Relaxed point defects in TiC2O6 (P21/c)

Each is one defect in a periodic cell, named by the atoms that it adds and removes. Nearby atoms may have rearranged, and its site needn't be the most stable one. Unless it was free, the lattice is the bulk crystal's, which may come from another functional.

One O vacancy (C24O71Ti12), relaxed in r2SCAN:
107
Lattice="-1.0254 0 11.1148 -6.5474 8.0432 -5.1201 -12.0694 0 -21.355" pbc="T T T"
O -17.085 6.626 -22.144
Ti -16.76 8.039 -20.911
O -15.512 6.762 -19.964
C -14.269 6.541 -19.916
O -13.823 5.4 -19.557
O -18.031 7.375 -19.616
Ti -13.51 3.92 -18.342
O -15.008 4.507 -17.288
O -12.329 5.163 -17.299
O -17.046 5.396 -17.252
O -13.241 2.425 -17.183
C -15.79 5.514 -17.148
O -15.283 6.661 -16.878
C -12.966 1.268 -16.681
O -11.737 0.961 -16.628
Ti -14.89 8.039 -15.622
O -13.743 6.73 -14.65
O -9.842 1.446 -14.626
C -12.492 6.575 -14.562
O -16.382 7.501 -14.541
O -18.452 6.716 -14.352
C -9.316 2.576 -14.315
C -17.2 6.546 -14.301
O -12.026 5.429 -14.224
O -10.097 3.562 -14.077
C -13.948 2.558 -14.006
O -16.727 5.395 -13.988
O -12.703 2.737 -13.905
O -14.789 3.5 -13.787
Ti -11.568 4.096 -12.957
Ti -16.296 4.032 -12.727
O -10.387 5.465 -12.057
O -13.058 4.597 -11.854
O -15.15 5.352 -11.753
O -11.148 2.734 -11.695
C -13.901 5.552 -11.711
O -6.865 0.573 -11.585
O -9.481 1.321 -11.463
C -10.727 1.543 -11.47
O -13.452 6.736 -11.508
O -11.577 0.608 -11.272
Ti -13.046 0.019 -10.186
O -9.72 7.501 -9.474
O -11.818 6.761 -9.3
O -7.958 1.342 -9.206
C -10.565 6.575 -9.236
O -14.445 7.467 -9.094
O -12.635 1.348 -8.891
C -7.477 2.483 -8.883
O -10.136 5.407 -8.902
O -6.225 2.62 -8.763
O -8.281 3.464 -8.702
C -12.186 2.512 -8.583
O -10.934 2.708 -8.559
O -13.018 3.444 -8.322
Ti -9.767 4.045 -7.634
O -6.557 4.55 -6.734
O -8.62 5.376 -6.668
C -7.368 5.532 -6.589
O -11.241 4.577 -6.524
O -6.889 6.699 -6.354
O -9.363 2.7 -6.335
C -12.125 5.459 -6.26
O -4.962 0.575 -6.189
O -7.69 1.314 -6.003
C -8.937 1.527 -6.041
O -11.747 6.67 -6.048
O -9.799 0.605 -5.814
Ti -6.479 0.016 -5.08
Ti -11.233 8.031 -4.819
O -8.003 7.5 -3.998
O -10.071 6.685 -3.902
O -6.048 1.38 -3.825
C -8.817 6.528 -3.825
O -12.696 7.531 -3.669
O -8.34 5.368 -3.55
C -5.591 2.54 -3.532
O -4.34 2.718 -3.472
O -6.424 3.49 -3.32
O -9.084 2.693 -3.146
Ti -7.907 4.051 -2.24
O -4.696 4.535 -1.393
O -6.752 5.381 -1.301
O -2.832 2.654 -1.223
C -5.5 5.505 -1.172
O -9.349 4.683 -1.147
C -2.371 1.486 -0.967
C -10.161 5.658 -0.974
O -1.118 1.32 -0.9
O -7.513 2.698 -0.945
O -3.193 0.518 -0.798
O -9.688 6.847 -0.817
O -5.811 1.333 -0.652
C -7.062 1.526 -0.684
O -8.064 6.846 1.277
O -4.254 1.353 1.566
C -6.901 6.517 1.655
C -3.828 2.523 1.867
O -2.58 2.737 1.902
O -6.679 5.294 1.951
O -4.673 3.452 2.114
Ti -6.128 4.005 3.249
O -5.646 2.721 4.554
O -3.915 1.382 4.737
C -5.179 1.539 4.745
Ti -2.719 0.118 5.646
O -2.332 1.407 6.999
